Relaxed structures from a DFT study of interstitial O near the interface of HfO2/SiO2 on Si(001)

They can include metastable forms and reference structures, such as a clean host or a free molecule. Learned potentials proposed many of the starting structures, and made any amorphous part.

A periodic cell (H4Hf33O131Si122, charge +1, net moment 1 μB), relaxed in HSE06:
290
Lattice="10.8885 0 0 0 10.8885 0 1.0762 -0.3654 37.9438" pbc="T T T"
O 2.821 2.762 0.185
O 8.285 8.149 0.231
Si 9.439 9.289 0.239
Si 4.008 3.874 0.271
Si 1.567 1.753 0.413
Si 1.98 7.072 0.351
Si 4.072 9.421 0.397
Si 7.176 6.996 0.477
Si 7.486 1.824 0.554
Si 9.153 3.604 0.596
Si 0.216 8.17 1.535
Si 2.801 0.08 1.613
Si 8.46 0.046 1.702
Si 5.648 2.805 1.651
Si 3.003 5.49 1.711
Si 5.601 8.224 1.723
Si 0.067 2.79 1.847
Si 8.281 5.41 1.791
Si 4.239 1.411 2.958
Si 1.528 4.19 3.042
Si 9.753 6.825 2.973
Si 1.493 9.561 2.979
Si 7 9.606 3.013
Si 6.891 4.137 3.142
Si 4.31 6.839 3.105
Si 9.747 1.324 3.177
Si 8.366 8.202 4.342
Si 5.596 0.059 4.362
Si 8.312 2.74 4.425
Si 2.892 2.772 4.358
Si 0.179 5.519 4.421
Si 2.876 8.223 4.371
Si 0.219 -0.023 4.479
Si 5.607 5.501 4.518
Si 9.694 4.128 5.747
Si 4.246 9.582 5.733
Si 1.563 1.41 5.758
Si 6.938 1.397 5.753
Si 4.208 4.118 5.774
Si 1.529 6.877 5.755
Si 7.017 6.883 5.769
Si 9.691 9.529 5.766
Si 8.315 0.029 7.087
Si 2.907 0.056 7.131
Si 5.592 2.766 7.111
Si 11.062 2.765 7.109
Si 2.868 5.506 7.115
Si 8.354 5.501 7.127
Si 5.617 8.23 7.113
Si 11.048 8.19 7.136
Si 9.665 1.4 8.433
Si 6.95 4.145 8.439
Si 4.262 1.42 8.488
Si 1.516 4.153 8.466
Si 9.702 6.843 8.511
Si 4.248 6.852 8.46
Si 1.52 9.567 8.456
Si 6.979 9.583 8.474
Si 10.999 0.011 9.787
Si 5.637 0.067 9.832
Si 2.906 2.823 9.814
Si 8.305 2.784 9.784
Si 5.603 5.489 9.829
Si 2.89 8.219 9.822
Si 8.319 8.21 9.849
Si 11.057 5.48 9.869
Si 1.498 1.412 11.023
Si 4.292 9.569 11.149
Si 6.959 1.468 11.185
Si 9.639 4.118 11.166
Si 4.26 4.164 11.238
Si 6.951 6.843 11.192
Si 1.531 6.87 11.2
Si 9.646 9.58 11.225
Si 2.886 0.109 12.353
Si 11.012 2.678 12.411
Si 8.267 0.097 12.558
Si 5.616 2.788 12.615
Si 8.296 5.48 12.561
Si 2.921 5.568 12.593
Si 5.619 8.21 12.574
Si 11.038 8.211 12.565
Si 1.49 4.069 13.673
Si 1.616 9.626 13.717
Si 4.171 1.384 13.843
Si 9.74 1.333 13.894
Si 9.713 6.799 13.917
Si 6.824 9.732 13.944
Si 6.974 4.135 14.006
Si 4.238 6.952 14.035
Si 2.55 2.545 15.042
Si 10.911 5.175 15.049
O 7.888 9.186 15.076
Si 0.508 0.181 15.168
Si 8.691 2.968 15.174
Si 3.245 8.813 15.184
Si 4.974 10.516 15.153
Si 5.846 5.787 15.311
O 1.487 1.422 15.567
O 9.795 4.097 15.631
Si 8.363 7.731 15.597
O 7.045 6.804 15.72
H 0.8 5.794 16.142
O 3.055 3.304 16.378
H 5.362 0.047 16.528
O 8.181 2.178 16.501
O 11.202 10.234 16.566
O 5.149 5.399 16.723
O 2.492 8.67 16.653
O 8.985 7.912 17.071
Si 1.301 9.359 17.542
Si 2.644 3.332 17.947
O 6.539 3.555 17.891
Si 7.9 2.688 18.016
O 1.126 3.907 18.099
Si 5.362 4.633 18.126
O 10.176 5.84 18.075
Si 9.902 7.41 18.3
O 11.297 8.22 18.253
O 2.744 1.848 18.542
O 9.283 3.414 18.489
O 3.881 4.161 18.606
Si 10.575 4.401 18.704
O 1.987 10.254 18.69
O 7.476 1.48 18.971
O 5.967 5.555 19.306
Si 2.114 0.748 19.529
O 9.108 7.665 19.704
O 0.622 1.284 19.904
O 6.728 10.04 19.985
Si 7.582 0.518 20.258
O 10.773 4.62 20.274
O 9.185 0.255 20.425
Si 6.403 5.17 20.824
O 2.983 0.572 20.867
Si 10.441 1.02 21.064
O 7.847 4.52 21.092
Si 9.236 7.951 21.293
Hf 6.029 8.776 21.314
O 5.294 4.147 21.448
O 6.399 6.638 21.525
O 7.126 1.172 21.651
O 3.265 5.747 21.683
O 10.366 8.946 21.669
O 10.051 2.382 21.924
Hf 9.723 4.428 21.87
O 4.181 8.211 21.887
O 9.36 6.544 22.139
O 7.875 8.52 22.073
O 2.869 3.135 22.177
Si 3.901 4.357 22.207
O 1.583 7.704 22.157
O 11.107 0.271 22.337
Si 3.04 7.18 22.381
O 5.452 10.235 22.588
Hf 3.156 1.032 22.786
O 11.291 4.786 23.175
Hf 0.736 9.23 23.155
O 2.634 9.951 23.291
Hf 7.587 6.613 23.359
Hf 6.605 0.83 23.538
O 4.913 1.917 23.578
O 1.611 1.814 23.744
O 6.481 4.987 23.846
O 3.856 4.583 23.863
Hf 10.461 1.531 23.963
O 8.427 1.968 24.025
O 8.866 4.84 23.977
O 3.367 7.199 24.055
O 5.894 7.589 24.068
Hf 4.467 9.181 24.14
Hf 1.86 3.821 24.199
Hf 10.437 6.025 24.742
O 11.482 7.817 24.675
O 10.661 10.598 24.742
O 8.74 7.427 24.805
O 6.234 10.143 24.909
Hf 7.511 3.589 25.039
Hf 5.051 5.9 25.008
O 3.726 0.325 25.084
O 11.018 3.048 25.274
O 6.587 1.662 25.542
O 1.386 5.473 25.474
Hf 4.548 2.177 25.716
O 2.727 2.999 25.915
O 5.595 3.994 25.955
Hf 2.169 7.306 26.025
O 3.719 8.765 26.036
O 6.707 6.257 26.345
O 3.765 6.014 26.526
O 8.621 9.756 26.532
O 9.8 5.985 26.621
Hf 6.843 -0.254 26.768
Hf 8.31 7.57 26.799
Hf 10.538 10.419 26.8
O 1.466 0.763 26.872
O 7.994 3.742 26.934
O 1.292 9.112 26.884
Hf 3.031 10.463 26.919
O 9.936 1.444 27.057
Hf 0.945 2.7 27.174
O 4.697 0.898 27.365
O 6.514 8.816 27.575
Hf 6.517 4.91 27.914
O 9.986 7.924 28.032
O 1.949 6.89 28.081
O 7.266 1.127 28.201
O 10.394 3.9 28.219
O 2.244 3.776 28.338
Hf 8.88 2.485 28.393
O 4.911 3.679 28.492
Hf 3.388 5.457 28.506
O 8.036 6.163 28.561
Hf 9.967 5.846 28.753
O 5.224 6.392 28.863
O 2.781 9.704 28.882
O 10.628 10.318 28.88
Hf 0.843 8.502 28.981
Hf 5.596 1.871 29.21
O 0.923 1.856 29.375
O 7.299 3.451 29.424
Hf 5.771 8.331 29.4
O 5.402 10.478 29.663
O 3.731 1.501 29.918
O 11.071 6.93 30.125
Hf 2.355 2.962 30.215
O 9.268 1.86 30.287
O 2.893 5.102 30.392
O 7.382 8.216 30.385
Hf 3.605 10.36 30.531
Hf 10.892 0.475 30.592
O 9.541 4.638 30.77
O 4.416 8.478 30.912
O 0.916 9.352 30.89
O 5.857 2.479 31.259
Hf 7.928 3.231 31.405
O 1.943 0.843 31.62
O 1.064 3.68 31.679
Si 7.716 8.404 31.949
Si 10.585 4.49 31.979
O 3.51 3.382 32.074
O 7.072 4.912 32.098
Hf 11.162 7.854 32.131
O 9.174 7.84 32.211
O 9.883 0.085 32.292
O 2.4 7.209 32.271
O 7.467 9.945 32.342
Si 4.827 2.589 32.517
Hf 2.517 5.184 32.46
O 11.243 5.806 32.627
O 7.822 1.704 32.657
O 3.216 9.837 32.715
O 6.511 7.583 32.764
Si 8.415 0.241 32.936
O 4.246 1.119 32.912
Si 2.74 0.468 33.005
O 4.732 5.948 32.959
Hf 4.062 7.952 32.958
O 9.778 3.59 33.098
Si 6.379 5.935 33.097
O 5.424 3.306 33.857
O 11.191 8.707 33.932
O 1.915 0.777 34.325
O 2.432 5.209 34.43
O 7.185 5.837 34.516
O 8.263 0.065 34.564
Si 9.982 3.437 34.746
O 3.422 7.627 34.829
O 11.503 2.883 35.106
O 8.794 2.505 35.284
O 9.624 4.904 35.314
O 9.261 7.457 35.263
Si 1.945 1.949 35.446
O 3.478 2.522 35.36
Si 5.1 2.786 35.373
Si 2.444 6.468 35.431
Si 10.754 8.134 35.356
O 6.194 1.574 35.533
Si 8.479 6.057 35.473
Si 7.805 1.245 35.556
O 11.832 7 35.756
O 5.416 3.795 36.624
O 10.784 9.225 36.6
O 1.848 1.263 36.917
O 2.866 5.902 36.906
O 7.848 6.011 36.975
O 8.126 0.795 37.071
H 5.785 9.63 37.13
H 10.726 3.669 37.222
O 4.056 7.927 37.898

A periodic cell (H4Hf33O131Si122, charge -1, net moment 1 μB), relaxed in HSE06:
290
Lattice="10.8885 0 0 0 10.8885 0 1.0762 -0.3654 37.9438" pbc="T T T"
O 2.848 2.721 0.141
O 8.311 8.111 0.192
Si 4.026 3.843 0.291
Si 9.457 9.261 0.262
Si 1.591 1.724 0.423
Si 1.998 7.05 0.374
Si 4.092 9.388 0.424
Si 7.194 6.973 0.495
Si 7.5 1.793 0.579
Si 9.165 3.569 0.619
Si 0.233 8.142 1.541
Si 2.818 0.048 1.621
Si 8.475 0.01 1.709
Si 5.662 2.774 1.658
Si 3.018 5.458 1.712
Si 5.623 8.191 1.739
Si 8.296 5.384 1.796
Si 0.093 2.757 1.85
Si 4.258 1.376 2.979
Si 9.774 6.792 2.993
Si 1.515 9.528 2.996
Si 7.023 9.57 3.04
Si 1.55 4.156 3.063
Si 4.332 6.798 3.121
Si 9.771 1.288 3.186
Si 6.913 4.103 3.153
Si 5.619 0.024 4.376
Si 2.913 2.738 4.371
Si 8.335 2.703 4.426
Si 0.202 5.486 4.432
Si 2.899 8.184 4.376
Si 8.389 8.163 4.359
Si 5.63 5.463 4.529
Si 0.241 10.832 4.488
Si 4.272 9.539 5.748
Si 1.589 1.371 5.779
Si 6.963 1.368 5.771
Si 4.235 4.08 5.796
Si 9.72 4.085 5.761
Si 1.553 6.845 5.774
Si 7.045 6.832 5.794
Si 9.714 9.496 5.785
Si 2.936 0.013 7.139
Si 8.347 0.006 7.096
Si 5.613 2.727 7.134
Si 11.086 2.727 7.122
Si 8.379 5.441 7.146
Si 2.892 5.469 7.125
Si 5.646 8.187 7.12
Si 11.07 8.154 7.15
Si 4.277 1.379 8.515
Si 9.699 1.363 8.467
Si 1.546 4.114 8.483
Si 6.988 4.078 8.484
Si 4.278 6.809 8.477
Si 9.731 6.79 8.524
Si 1.545 9.534 8.472
Si 7.008 9.555 8.473
Si 5.667 0.024 9.839
Si 11.062 -0.001 9.812
Si 8.341 2.717 9.845
Si 2.907 2.769 9.842
Si 5.632 5.443 9.841
Si 2.912 8.174 9.824
Si 8.356 8.189 9.829
Si 11.078 5.424 9.885
Si 1.471 1.435 11.123
Si 9.713 4.039 11.216
Si 4.296 4.096 11.246
Si 1.574 6.811 11.208
Si 6.974 6.85 11.176
Si 9.715 9.528 11.211
Si 4.289 9.556 11.155
Si 7.009 1.347 11.252
Si 2.918 0.107 12.377
Si 8.352 5.498 12.486
Si 5.552 8.138 12.538
Si 8.291 -0.108 12.599
Si 10.869 2.506 12.584
Si 5.655 2.712 12.624
Si 2.939 5.482 12.591
Si 11.098 8.178 12.558
Si 1.471 3.983 13.613
Si 1.635 9.627 13.738
Si 4.26 1.289 13.915
Si 7.029 4.161 13.893
Si 9.711 6.82 13.902
Si 4.233 6.874 14.054
Si 9.333 0.97 14.433
Si 7.34 9.866 14.657
Si 2.58 2.515 15.019
Si 10.947 5.174 14.997
Si 0.508 0.178 15.191
Si 8.66 3.058 15.178
Si 3.266 8.748 15.178
Si 5.066 10.361 15.227
Si 5.896 5.722 15.276
O 8.255 0.092 15.469
Si 8.257 7.838 15.493
O 1.507 1.415 15.57
O 9.85 4.102 15.63
O 7.045 6.776 15.741
H 0.832 5.808 16.093
O 3.023 3.324 16.37
O 7.848 2.67 16.541
H 5.117 -0.062 16.649
O 11.29 10.226 16.61
O 5.293 5.189 16.7
O 2.542 8.604 16.683
O 8.959 8.015 16.983
Si 1.357 9.322 17.545
Si 2.581 3.373 17.915
O 10.079 5.889 18.032
Si 7.814 2.792 18.122
O 1.057 3.934 18.084
Si 5.288 4.665 18.208
Si 9.854 7.479 18.213
O 11.293 8.216 18.253
O 2.704 1.894 18.543
O 6.411 3.533 18.459
O 9.239 3.456 18.585
O 3.763 4.264 18.61
Si 10.522 4.471 18.672
O 2.047 10.221 18.714
O 7.592 1.396 18.881
O 5.813 5.74 19.323
Si 2.108 0.749 19.49
O 9.08 7.733 19.655
O 0.596 1.241 19.866
O 6.708 10.051 19.963
Si 7.581 0.52 20.217
O 10.763 4.734 20.245
O 9.162 0.223 20.494
Si 6.36 5.236 20.776
O 2.967 0.617 20.852
Si 10.432 1.025 21.041
O 7.818 4.603 21.05
Si 9.222 7.987 21.244
Hf 6.015 8.791 21.278
O 5.282 4.189 21.428
O 6.367 6.675 21.545
O 7.083 1.215 21.589
O 3.25 5.783 21.681
O 10.355 8.964 21.67
Hf 9.705 4.468 21.808
O 10.054 2.412 21.879
O 4.17 8.25 21.916
O 7.86 8.55 22.042
O 9.345 6.58 22.106
O 2.853 3.175 22.171
Si 3.893 4.392 22.191
O 1.571 7.732 22.162
O 11.115 0.304 22.327
Si 3.028 7.21 22.385
O 5.453 10.257 22.563
Hf 3.137 1.061 22.753
Hf 0.723 9.263 23.144
O 11.268 4.804 23.152
Hf 7.58 6.636 23.329
O 2.624 9.986 23.285
Hf 6.595 0.867 23.482
O 4.898 1.94 23.551
O 1.603 1.847 23.732
O 6.472 5.011 23.84
Hf 10.454 1.57 23.928
O 3.853 4.612 23.85
O 8.418 2.004 23.984
O 8.853 4.875 23.955
O 3.356 7.222 24.057
O 5.891 7.613 24.076
Hf 4.469 9.207 24.116
Hf 1.851 3.853 24.173
Hf 10.429 6.054 24.714
O 11.47 7.852 24.67
O 10.649 10.642 24.729
O 8.731 7.455 24.786
O 6.238 10.179 24.877
Hf 7.508 3.618 25.02
Hf 5.047 5.928 24.999
O 3.727 0.349 25.081
O 11.011 3.074 25.261
O 1.378 5.504 25.448
O 6.583 1.695 25.506
Hf 4.543 2.2 25.69
O 2.723 3.027 25.893
O 5.592 4.019 25.951
Hf 2.165 7.334 26.01
O 3.717 8.792 26.023
O 6.704 6.283 26.341
O 3.757 6.037 26.515
O 8.624 9.781 26.516
O 9.795 6.012 26.598
Hf 6.846 -0.222 26.733
Hf 8.311 7.592 26.778
Hf 10.542 10.446 26.783
O 1.47 0.788 26.86
O 7.993 3.767 26.918
O 1.293 9.139 26.875
Hf 3.037 10.487 26.91
O 9.94 1.47 27.05
Hf 0.947 2.725 27.154
O 4.702 0.93 27.349
O 6.509 8.856 27.558
Hf 6.518 4.932 27.903
O 9.985 7.946 28.017
O 1.948 6.916 28.067
O 7.267 1.157 28.173
O 10.395 3.927 28.2
O 2.245 3.801 28.32
Hf 8.882 2.512 28.381
O 4.911 3.711 28.493
Hf 3.389 5.482 28.497
O 8.038 6.183 28.549
Hf 9.97 5.872 28.737
O 5.224 6.423 28.848
O 2.787 9.729 28.877
O 10.63 10.34 28.865
Hf 0.841 8.524 28.973
Hf 5.599 1.894 29.199
O 0.926 1.881 29.362
O 7.303 3.473 29.413
Hf 5.77 8.362 29.384
O 5.41 10.513 29.657
O 3.731 1.525 29.897
O 11.073 6.948 30.108
Hf 2.359 2.987 30.201
O 9.272 1.878 30.268
O 2.893 5.122 30.378
O 7.38 8.235 30.37
Hf 3.613 10.387 30.528
Hf 10.897 0.496 30.58
O 9.549 4.651 30.76
O 4.424 8.506 30.899
O 0.909 9.368 30.881
O 5.859 2.5 31.246
Hf 7.933 3.249 31.4
O 1.946 0.855 31.604
O 1.07 3.694 31.669
Si 7.72 8.417 31.936
Si 10.59 4.501 31.974
O 3.518 3.4 32.058
O 7.076 4.928 32.088
Hf 11.168 7.872 32.137
O 9.179 7.852 32.183
O 9.886 0.104 32.276
O 2.407 7.224 32.255
O 7.476 9.959 32.325
Si 4.832 2.604 32.512
Hf 2.524 5.197 32.46
O 7.825 1.713 32.63
O 11.25 5.821 32.612
O 3.212 9.849 32.702
O 6.519 7.596 32.753
Si 8.42 0.255 32.929
O 4.247 1.125 32.873
O 4.74 5.964 32.946
Si 2.739 0.481 32.995
Hf 4.064 7.965 32.96
O 9.785 3.599 33.089
Si 6.388 5.949 33.096
O 5.428 3.308 33.853
O 11.18 8.718 33.929
O 1.917 0.786 34.311
O 2.45 5.222 34.417
O 8.27 0.075 34.549
O 7.191 5.847 34.509
Si 9.99 3.44 34.749
O 3.424 7.633 34.813
O 11.513 2.884 35.091
O 9.262 7.459 35.242
O 3.485 2.522 35.331
O 8.795 2.507 35.258
O 9.629 4.91 35.298
Si 5.109 2.786 35.382
Si 2.451 6.471 35.44
Si 10.752 8.14 35.364
O 6.203 1.567 35.511
Si 1.955 1.947 35.455
Si 8.482 6.062 35.484
Si 7.815 1.245 35.565
O 11.832 6.993 35.716
O 5.431 3.784 36.626
O 10.799 9.214 36.607
O 1.866 1.249 36.909
O 2.868 5.905 36.902
O 7.852 6.003 36.974
O 8.148 0.794 37.065
H 10.709 3.613 37.223
H 5.812 9.595 37.154
O 4.083 7.895 37.889

A periodic cell (H4Hf33O130Si122), relaxed in r2SCAN:
289
Lattice="10.8885 0 0 0 10.8885 0 1.0762 -0.3654 37.9438" pbc="T T T"
O 2.918 2.713 0.123
O 8.387 8.091 0.183
Si 9.517 9.262 0.247
Si 4.088 3.849 0.267
Si 1.649 1.725 0.405
Si 2.067 7.045 0.358
Si 4.178 9.372 0.399
Si 7.258 6.961 0.486
Si 7.569 1.789 0.55
Si 9.249 3.566 0.587
Si 0.313 8.149 1.522
Si 2.898 0.04 1.59
Si 5.741 2.779 1.635
Si 8.552 0.013 1.696
Si 3.093 5.456 1.701
Si 5.705 8.188 1.738
Si 0.17 2.76 1.845
Si 8.377 5.373 1.776
Si 4.351 1.362 2.955
Si 9.863 6.782 2.97
Si 1.61 9.519 2.982
Si 7.121 9.557 3.034
Si 1.638 4.147 3.058
Si 7.003 4.091 3.144
Si 4.417 6.787 3.113
Si 9.859 1.281 3.178
Si 5.722 0.013 4.363
Si 3.013 2.725 4.358
Si 8.428 2.693 4.425
Si 0.293 5.485 4.42
Si 8.496 8.149 4.355
Si 2.994 8.175 4.372
Si 5.726 5.454 4.521
Si 0.342 10.826 4.476
Si 4.389 9.521 5.739
Si 7.074 1.341 5.77
Si 1.7 1.355 5.772
Si 4.339 4.061 5.79
Si 9.821 4.079 5.753
Si 1.65 6.83 5.768
Si 7.151 6.815 5.789
Si 9.833 9.479 5.783
Si 3.071 0.005 7.13
Si 8.466 -0.021 7.102
Si 0.308 2.721 7.108
Si 5.725 2.7 7.126
Si 2.993 5.453 7.117
Si 5.764 8.171 7.125
Si 8.479 5.421 7.152
Si 0.311 8.153 7.162
Si 9.834 1.345 8.457
Si 4.408 1.36 8.53
Si 7.095 4.031 8.489
Si 1.657 4.089 8.484
Si 4.392 6.776 8.468
Si 9.829 6.795 8.511
Si 1.725 9.515 8.478
Si 7.12 9.542 8.494
Si 0.362 0.008 9.782
Si 0.299 5.43 9.85
Si 5.71 5.373 9.831
Si 5.794 0.012 9.885
Si 8.438 2.643 9.852
Si 3.05 2.761 9.854
Si 3.108 8.172 9.858
Si 8.462 8.171 9.855
Si 9.787 4.042 11.144
Si 7.036 6.768 11.135
Si 9.912 9.55 11.138
Si 1.719 1.359 11.157
Si 1.723 6.786 11.153
Si 7.128 1.301 11.346
Si 4.418 4.033 11.318
Si 4.512 9.515 11.26
Si 11.156 2.677 12.445
Si 8.396 5.424 12.447
Si 3.144 0.058 12.52
Si 0.375 8.166 12.463
Si 8.569 -0.11 12.636
Si 3.036 5.485 12.588
Si 5.843 8.114 12.678
Si 5.771 2.666 12.775
Si 9.619 7.003 13.663
Si 1.524 4.136 13.753
Si 7.898 8.818 13.831
Si 1.712 9.612 13.762
Si 9.815 1.404 13.926
Si 7.048 4.255 14.025
Si 4.23 6.941 14.05
Si 4.449 1.197 14.171
Si 10.81 5.4 15.029
Si 0.555 0.23 15.118
Si 2.651 2.543 15.119
Si 8.71 3.078 15.176
Si 5.776 5.851 15.369
Si 3.183 8.716 15.354
O 1.607 1.383 15.604
O 9.817 4.217 15.649
Si 5.09 10.155 15.837
O 6.72 7.044 15.976
Si 7.234 8.6 16.043
H 0.668 6.06 16.123
O 8.104 2.322 16.494
O 2.911 3.427 16.455
O 11.09 10.299 16.492
O 5.049 5.278 16.706
O 2.234 8.53 16.729
H 4.738 -0.067 17.129
O 8.399 8.449 17.226
Si 1.085 9.395 17.522
Si 7.772 2.768 18.016
Si 2.403 3.518 17.987
O 6.301 3.454 18.027
O 9.746 6.117 17.956
O 0.903 4.196 18.064
Si 5.191 4.624 18.166
O 10.889 8.43 18.235
Si 9.443 7.701 18.25
O 9.075 3.637 18.479
O 2.431 2.025 18.583
Si 10.31 4.711 18.61
O 1.837 10.321 18.623
O 3.674 4.292 18.682
O 7.532 1.471 18.928
O 5.864 5.594 19.285
Si 1.892 0.811 19.485
O 8.78 7.821 19.747
O 11.255 1.25 19.85
O 6.557 10.118 19.991
O 10.55 4.944 20.185
Si 7.424 0.592 20.268
O 8.978 0.246 20.616
O 2.773 0.638 20.827
Si 6.307 5.228 20.807
Si 10.274 1.059 21.091
O 7.745 4.568 21.093
Si 9.07 8.059 21.319
Hf 5.913 8.83 21.321
O 5.195 4.204 21.433
O 6.313 6.701 21.513
O 6.883 1.325 21.596
O 10.262 9.002 21.647
O 3.156 5.801 21.664
Hf 9.634 4.526 21.823
O 9.966 2.479 21.893
O 4.067 8.262 21.888
O 2.758 3.186 22.145
O 9.223 6.636 22.143
Si 3.796 4.407 22.182
O 1.466 7.75 22.154
O 7.738 8.634 22.154
O 10.995 0.338 22.352
Si 2.925 7.226 22.378
O 5.298 10.315 22.569
Hf 3.046 1.075 22.738
O 11.213 4.855 23.142
Hf 11.51 9.281 23.149
O 2.516 10.006 23.28
Hf 7.48 6.668 23.373
Hf 6.482 0.894 23.503
O 4.79 1.979 23.576
O 1.527 1.854 23.743
O 3.755 4.632 23.843
O 6.38 5.025 23.825
Hf 10.364 1.582 23.975
O 8.331 1.997 23.983
O 8.778 4.89 23.962
O 3.255 7.243 24.052
O 5.782 7.638 24.069
Hf 4.355 9.238 24.14
Hf 1.766 3.868 24.175
Hf 10.347 6.07 24.732
O 11.384 7.868 24.673
O 10.577 10.643 24.745
O 8.652 7.482 24.809
O 6.154 10.18 24.872
Hf 7.422 3.628 25.011
Hf 4.951 5.94 24.995
O 3.649 0.342 25.085
O 10.928 3.107 25.265
O 6.496 1.703 25.517
O 1.299 5.514 25.463
Hf 4.456 2.214 25.713
O 2.642 3.048 25.902
O 5.506 4.03 25.94
Hf 2.079 7.343 26.017
O 3.644 8.79 26.042
O 6.633 6.287 26.324
O 3.676 6.042 26.514
O 8.543 9.796 26.523
O 9.727 6.022 26.615
Hf 6.757 -0.222 26.736
Hf 8.231 7.609 26.798
Hf 10.46 10.446 26.799
O 1.399 0.801 26.865
O 7.926 3.773 26.901
O 1.215 9.145 26.88
Hf 2.96 10.493 26.924
O 9.867 1.478 27.03
Hf 0.882 2.741 27.165
O 4.63 0.923 27.358
O 6.435 8.843 27.55
Hf 6.447 4.934 27.896
O 9.906 7.967 28.034
O 1.876 6.925 28.078
O 7.206 1.157 28.169
O 10.327 3.935 28.202
O 2.182 3.819 28.326
Hf 8.816 2.515 28.374
O 4.845 3.696 28.478
Hf 3.319 5.501 28.503
O 7.961 6.188 28.555
Hf 9.896 5.875 28.755
O 5.166 6.418 28.843
O 2.716 9.732 28.881
O 10.563 10.358 28.88
Hf 11.661 8.532 28.984
Hf 5.545 1.898 29.199
O 0.878 1.892 29.356
O 7.248 3.489 29.404
Hf 5.724 8.352 29.39
O 5.362 10.501 29.656
O 3.68 1.519 29.9
O 11.014 6.951 30.118
Hf 2.318 2.99 30.202
O 9.223 1.892 30.267
O 2.859 5.132 30.389
O 7.341 8.224 30.37
Hf 3.561 10.377 30.528
Hf 10.855 0.511 30.588
O 9.5 4.671 30.749
O 4.368 8.486 30.892
O 11.758 9.377 30.889
O 5.816 2.505 31.235
Hf 7.886 3.254 31.394
O 1.903 0.866 31.612
O 1.023 3.697 31.661
Si 7.676 8.424 31.939
Si 10.543 4.51 31.965
O 3.475 3.395 32.071
O 7.043 4.941 32.081
Hf 11.13 7.875 32.14
O 9.138 7.866 32.205
O 9.845 0.115 32.28
O 2.364 7.22 32.261
O 7.425 9.972 32.31
Si 4.8 2.604 32.511
Hf 2.48 5.193 32.467
O 7.772 1.725 32.639
O 11.202 5.823 32.626
O 3.171 9.844 32.699
O 6.472 7.605 32.761
Si 8.372 0.263 32.924
O 4.223 1.121 32.878
Si 2.71 0.481 32.996
O 4.701 5.955 32.955
Hf 4.026 7.961 32.958
O 9.739 3.593 33.073
Si 6.352 5.952 33.1
O 5.427 3.309 33.841
O 11.185 8.722 33.93
O 1.906 0.782 34.327
O 2.415 5.206 34.428
O 8.241 0.07 34.546
O 7.175 5.851 34.509
Si 9.972 3.441 34.731
O 3.392 7.631 34.818
O 11.499 2.886 35.074
O 9.25 7.473 35.242
O 3.48 2.549 35.329
O 8.78 2.513 35.267
O 9.629 4.917 35.282
Si 1.95 1.963 35.449
Si 5.109 2.799 35.373
Si 2.43 6.46 35.445
Si 10.749 8.142 35.362
O 6.191 1.57 35.532
Si 8.478 6.066 35.471
Si 7.804 1.243 35.566
O 11.811 6.982 35.741
O 5.455 3.816 36.604
O 10.82 9.235 36.594
O 1.883 1.272 36.915
O 2.883 5.893 36.901
O 7.873 5.998 36.978
O 8.17 0.773 37.06
H 5.91 9.574 37.134
H 10.814 3.632 37.206
O 4.181 7.864 37.863
